Relaxed surfaces of Pd3Bi2Te2 (C2/m)

Miller indices refer to the conventional cell with roughly a = 11.9 Å, b = 8.8 Å, c = 8.7 Å, beta = 132.6°. A slab's termination, or an adsorbate's site, needn't be the most stable one. Unless it was free, the lattice is the bulk crystal's, which may come from another functional.

A (001) slab (8 Bi, 12 Pd and 8 Te atoms), relaxed in r2SCAN with the first 10 atoms held:
28
Lattice="7.4075 0 0 -2.1631 7.0846 0 0 0 25.1699" pbc="T T F"
Bi -1.069 6.275 10.353
Bi 3.936 2.569 10.875
Pd 6.228 0.873 11.384
Te 0.362 2.99 11.51
Te 2.491 5.865 11.51
Te 2.319 0.509 13.66
Te 5.434 4.718 13.66
Pd 3.86 2.626 13.786
Bi 6.152 0.93 14.295
Bi 1.587 4.309 14.817
Te 2.749 1.172 7.164
Te 4.926 4.114 7.164
Pd -0.937 6.177 7.668
Bi 1.353 4.482 7.953
Bi 6.302 0.818 8.357
Pd 1.555 2.038 9.377
Pd -1.066 3.548 9.359
Pd 3.749 5.002 9.377
Pd 1.54 7.068 9.359
Pd 1.126 1.461 15.793
Pd -1.023 3.516 15.811
Pd 4.176 5.581 15.793
Pd 1.583 7.036 15.811
Bi 3.786 2.681 16.813
Bi -0.836 6.102 17.217
Pd 1.454 4.407 17.502
Te -0.068 2.327 18.006
Te 2.999 6.47 18.006
